Relaxed structures: P4mm PbTiO3(100) on Fd-3m Si(110)

4 cells of PbTiO3(100) on 3 of Si(110), with [010] along [1-10]; the film is strained by −1.4% and −1.4% in the plane and +1.5% along its normal. The learned potential PET-MAD placed the film on the substrate, for up to three pairs of terminations. DFT then relaxed up to 6 Å on each side of the interface, with the rest of the substrate held and the rest of the film rigid, and the same atoms of each slab alone.

The strained slab of P4mm PbTiO3(100) alone (60 O, 20 Pb and 20 Ti atoms), relaxed in r2SCAN+rVV10:
100
Lattice="3.8403 0 0 0 16.293 0 0 0 32" pbc="T T F"
O 1.907 5.447 7.123
O 1.908 13.593 7.122
O 1.908 1.385 7.2
O 3.828 7.53 7.226
O 1.908 9.532 7.201
O 3.829 15.678 7.224
O 3.827 3.377 7.306
Ti 3.827 5.772 7.337
O 3.828 11.523 7.305
Ti 3.828 13.92 7.336
Ti 3.826 1.567 7.377
Ti 3.828 9.712 7.377
Pb 1.907 3.723 8.881
Pb 1.908 11.87 8.88
O 3.828 1.366 9.208
O 3.827 5.534 9.154
Pb 1.907 7.809 9.203
O 3.828 9.512 9.208
O 3.828 13.681 9.153
Pb 1.906 15.957 9.203
O 1.907 1.348 11.166
Ti 3.827 1.687 11.199
O 3.828 3.448 11.172
O 1.907 5.449 11.174
Ti 3.827 5.705 11.182
O 3.828 7.493 11.153
O 1.907 9.495 11.166
Ti 3.828 9.834 11.199
O 3.828 11.595 11.17
O 1.908 13.596 11.173
Ti 3.827 13.851 11.181
O 3.828 15.64 11.152
O 3.828 1.356 13.129
Pb 1.906 3.855 13.13
O 3.828 5.429 13.129
Pb 1.906 7.928 13.13
O 3.828 9.502 13.129
Pb 1.906 12.002 13.13
O 3.828 13.575 13.129
Pb 1.906 16.075 13.13
O 1.909 1.336 15.105
Ti 3.828 1.665 15.105
O 3.828 3.424 15.106
O 1.909 5.409 15.105
Ti 3.828 5.739 15.105
O 3.828 7.497 15.106
O 1.909 9.483 15.105
Ti 3.828 9.812 15.105
O 3.828 11.571 15.106
O 1.909 13.556 15.105
Ti 3.828 13.885 15.105
O 3.828 15.644 15.106
O 3.828 1.356 17.082
Pb 1.906 3.855 17.084
O 3.828 5.429 17.082
Pb 1.906 7.928 17.084
O 3.828 9.502 17.082
Pb 1.906 12.002 17.084
O 3.828 13.575 17.082
Pb 1.906 16.075 17.084
O 1.909 1.336 19.058
Ti 3.828 1.665 19.059
O 3.828 3.424 19.06
O 1.909 5.409 19.058
Ti 3.828 5.739 19.059
O 3.828 7.497 19.06
O 1.909 9.483 19.058
Ti 3.828 9.812 19.059
O 3.828 11.571 19.06
O 1.909 13.556 19.058
Ti 3.828 13.885 19.059
O 3.828 15.644 19.06
O 3.826 1.357 21.014
Pb 1.912 3.851 20.997
O 3.826 5.43 21.014
Pb 1.912 7.925 20.997
O 3.826 9.503 21.014
Pb 1.912 11.998 20.997
O 3.826 13.576 21.014
Pb 1.912 16.071 20.997
O 1.907 1.312 23.008
Ti 3.831 1.669 23.036
O 3.823 3.447 23.028
O 1.907 5.386 23.008
Ti 3.831 5.742 23.036
O 3.823 7.52 23.028
O 1.907 9.459 23.008
Ti 3.831 9.815 23.036
O 3.823 11.594 23.028
O 1.907 13.532 23.008
Ti 3.831 13.889 23.036
O 3.823 15.667 23.028
O 3.826 1.338 24.903
Pb 1.916 4.009 24.904
O 3.826 5.411 24.903
Pb 1.916 8.082 24.904
O 3.826 9.485 24.903
Pb 1.916 12.155 24.904
O 3.826 13.558 24.903
Pb 1.916 16.229 24.904

The interface (6 H, 60 O, 20 Pb, 72 Si and 20 Ti atoms), relaxed in r2SCAN+rVV10:
178
Lattice="3.8403 0 0 0 16.293 0 0 0 57.6" pbc="T T F"
H 0.008 2.223 7.246
H 1.932 4.58 7.246
H 0.008 7.654 7.246
H 1.932 10.011 7.246
H 0.008 13.085 7.246
H 1.932 15.443 7.246
Si 1.927 0.02 8.462
Si 0.008 1.355 8.463
Si 1.927 5.451 8.462
Si 0.008 6.786 8.463
Si 1.927 10.882 8.462
Si 0.008 12.217 8.463
Si 0.006 2.723 10.362
Si 1.927 4.077 10.361
Si 0.006 8.154 10.362
Si 1.927 9.508 10.361
Si 0.006 13.585 10.362
Si 1.927 14.939 10.361
Si 1.922 0.004 12.276
Si 0.004 1.359 12.275
Si 1.922 5.435 12.276
Si 0.004 6.79 12.275
Si 1.922 10.866 12.276
Si 0.004 12.221 12.275
Si 0 2.716 14.189
Si 1.92 4.073 14.189
Si 0 8.146 14.189
Si 1.92 9.504 14.189
Si 0 13.578 14.189
Si 1.92 14.935 14.189
Si 1.92 0 16.109
Si 0 1.358 16.109
Si 1.92 5.431 16.109
Si 0 6.789 16.109
Si 1.92 10.862 16.109
Si 0 12.22 16.109
Si 0 2.716 18.03
Si 1.92 4.073 18.03
Si 0 8.146 18.03
Si 1.92 9.504 18.03
Si 0 13.578 18.03
Si 1.92 14.935 18.03
Si 1.92 0 19.95
Si 0 1.358 19.95
Si 1.92 5.431 19.95
Si 0 6.789 19.95
Si 1.92 10.862 19.95
Si 0 12.22 19.95
Si 0 2.716 21.87
Si 1.92 4.073 21.87
Si 0 8.146 21.87
Si 1.92 9.504 21.87
Si 0 13.578 21.87
Si 1.92 14.935 21.87
Si 1.92 0 23.79
Si 0 1.358 23.79
Si 1.92 5.431 23.79
Si 0 6.789 23.79
Si 1.92 10.862 23.79
Si 0 12.22 23.79
Si 0.001 2.701 25.737
Si 1.923 4.079 25.73
Si 0.006 8.171 25.704
Si 1.926 9.533 25.726
Si 0.002 13.559 25.732
Si 1.921 14.909 25.689
Si 3.83 1.231 27.639
Si 1.932 5.481 27.617
Si 0.014 6.83 27.64
Si 1.936 10.879 27.665
Si 0.014 12.248 27.692
Si 1.909 16.18 27.655
Si 3.829 3.038 29.043
Si 0.059 8.317 29.424
Si 1.889 14.769 29.51
Si 1.911 4.208 29.615
Si 1.966 9.617 29.644
Si 3.805 13.493 29.778
O 3.792 12.57 31.096
Pb 2.772 7.438 32.051
Pb 1.897 11.23 32.084
O 3.769 1.22 32.622
O 3.737 5.293 32.645
O 3.735 9.5 32.604
Pb 1.847 3.781 32.659
Pb 1.847 15.919 32.701
O 3.779 15.333 34.243
O 1.861 13.396 34.275
Ti 3.769 1.499 34.449
Ti 3.809 9.62 34.438
O 1.85 1.103 34.547
O 3.764 3.286 34.531
O 3.726 7.411 34.453
O 1.846 5.262 34.563
Ti 3.797 5.62 34.555
O 3.779 11.471 34.576
Ti 3.765 13.527 34.649
O 1.851 9.448 34.669
Pb 1.863 11.56 36.408
O 3.771 1.126 36.504
Pb 1.859 3.663 36.513
O 3.764 5.275 36.506
Pb 1.873 7.776 36.476
O 3.765 9.356 36.54
O 3.771 13.479 36.457
Pb 1.849 15.892 36.519
O 1.852 1.144 38.466
Ti 3.771 1.473 38.467
O 3.772 3.232 38.468
O 1.852 5.217 38.466
Ti 3.771 5.546 38.467
O 3.772 7.305 38.468
O 1.852 9.291 38.466
Ti 3.771 9.62 38.467
O 3.772 11.379 38.468
O 1.852 13.364 38.466
Ti 3.771 13.693 38.467
O 3.772 15.452 38.468
O 3.772 1.164 40.444
Pb 1.849 3.663 40.446
O 3.772 5.237 40.444
Pb 1.849 7.736 40.446
O 3.772 9.31 40.444
Pb 1.849 11.81 40.446
O 3.772 13.383 40.444
Pb 1.849 15.883 40.446
O 1.852 1.144 42.42
Ti 3.771 1.473 42.421
O 3.772 3.232 42.422
O 1.852 5.217 42.42
Ti 3.771 5.546 42.421
O 3.772 7.305 42.422
O 1.852 9.291 42.42
Ti 3.771 9.62 42.421
O 3.772 11.379 42.422
O 1.852 13.364 42.42
Ti 3.771 13.693 42.421
O 3.772 15.452 42.422
O 3.772 1.164 44.398
Pb 1.849 3.663 44.399
O 3.772 5.237 44.398
Pb 1.849 7.736 44.399
O 3.772 9.31 44.398
Pb 1.849 11.81 44.399
O 3.772 13.383 44.398
Pb 1.849 15.883 44.399
Ti 3.765 1.47 46.333
Ti 3.765 5.543 46.333
Ti 3.765 9.616 46.333
Ti 3.765 13.69 46.333
O 1.853 1.162 46.353
O 3.771 3.24 46.359
O 1.853 5.235 46.353
O 3.771 7.314 46.359
O 1.853 9.309 46.353
O 3.771 11.387 46.359
O 1.853 13.382 46.353
O 3.771 15.46 46.359
O 3.772 1.217 48.336
O 3.772 5.291 48.336
O 3.772 9.364 48.336
O 3.772 13.437 48.336
Pb 1.846 3.571 48.469
Pb 1.846 7.644 48.469
Pb 1.846 11.717 48.469
Pb 1.846 15.79 48.469
Ti 3.768 1.459 50.163
O 3.775 3.236 50.242
Ti 3.768 5.532 50.163
O 3.775 7.309 50.242
Ti 3.768 9.605 50.163
O 3.775 11.383 50.242
Ti 3.768 13.679 50.163
O 3.775 15.456 50.242
O 1.855 1.201 50.372
O 1.855 5.274 50.372
O 1.855 9.347 50.372
O 1.855 13.42 50.372

The strained slab of P4mm PbTiO3(100) alone (60 O, 20 Pb and 20 Ti atoms), relaxed in r2SCAN+rVV10:
100
Lattice="3.8403 0 0 0 16.293 0 0 0 32" pbc="T T F"
O 3.785 1.149 7.122
Pb 1.865 3.808 7.126
O 3.785 5.222 7.122
Pb 1.865 7.882 7.126
O 3.785 9.295 7.122
Pb 1.865 11.955 7.126
O 3.785 13.369 7.122
Pb 1.865 16.028 7.126
O 1.865 1.115 9.023
Ti 3.785 1.466 8.989
O 3.785 3.253 8.993
O 1.865 5.188 9.023
Ti 3.785 5.54 8.989
O 3.785 7.327 8.993
O 1.865 9.261 9.023
Ti 3.785 9.613 8.989
O 3.785 11.4 8.993
O 1.865 13.334 9.023
Ti 3.785 13.686 8.989
O 3.785 15.473 8.993
O 3.786 1.163 11.014
Pb 1.865 3.648 11.034
O 3.786 5.236 11.014
Pb 1.865 7.721 11.034
O 3.786 9.309 11.014
Pb 1.865 11.794 11.034
O 3.786 13.383 11.014
Pb 1.865 15.868 11.034
O 1.866 1.136 12.969
Ti 3.785 1.465 12.97
O 3.785 3.224 12.971
O 1.866 5.209 12.969
Ti 3.785 5.538 12.97
O 3.785 7.297 12.971
O 1.866 9.283 12.969
Ti 3.785 9.612 12.97
O 3.785 11.371 12.971
O 1.866 13.356 12.969
Ti 3.785 13.685 12.97
O 3.785 15.444 12.971
O 3.785 1.155 14.947
Pb 1.863 3.655 14.948
O 3.785 5.229 14.947
Pb 1.863 7.728 14.948
O 3.785 9.302 14.947
Pb 1.863 11.802 14.948
O 3.785 13.375 14.947
Pb 1.863 15.875 14.948
O 1.866 1.136 16.923
Ti 3.785 1.465 16.923
O 3.785 3.224 16.924
O 1.866 5.209 16.923
Ti 3.785 5.538 16.923
O 3.785 7.297 16.924
O 1.866 9.283 16.923
Ti 3.785 9.612 16.923
O 3.785 11.371 16.924
O 1.866 13.356 16.923
Ti 3.785 13.685 16.923
O 3.785 15.444 16.924
O 3.785 1.155 18.9
Pb 1.863 3.655 18.902
O 3.785 5.229 18.9
Pb 1.863 7.728 18.902
O 3.785 9.302 18.9
Pb 1.863 11.802 18.902
O 3.785 13.375 18.9
Pb 1.863 15.875 18.902
Ti 3.78 1.462 20.836
Ti 3.78 5.535 20.836
Ti 3.78 9.608 20.836
Ti 3.78 13.681 20.836
O 1.867 1.154 20.856
O 3.785 3.232 20.862
O 1.867 5.227 20.856
O 3.785 7.306 20.862
O 1.867 9.301 20.856
O 3.785 11.379 20.862
O 1.867 13.374 20.856
O 3.785 15.452 20.862
O 3.786 1.209 22.839
O 3.786 5.282 22.839
O 3.786 9.356 22.839
O 3.786 13.429 22.839
Pb 1.86 3.563 22.972
Pb 1.86 7.636 22.972
Pb 1.86 11.709 22.972
Pb 1.86 15.782 22.972
Ti 3.782 1.451 24.665
O 3.789 3.228 24.744
Ti 3.782 5.524 24.665
O 3.789 7.301 24.744
Ti 3.782 9.597 24.665
O 3.789 11.374 24.744
Ti 3.782 13.671 24.665
O 3.789 15.448 24.744
O 1.869 1.193 24.875
O 1.869 5.266 24.875
O 1.869 9.339 24.875
O 1.869 13.412 24.875
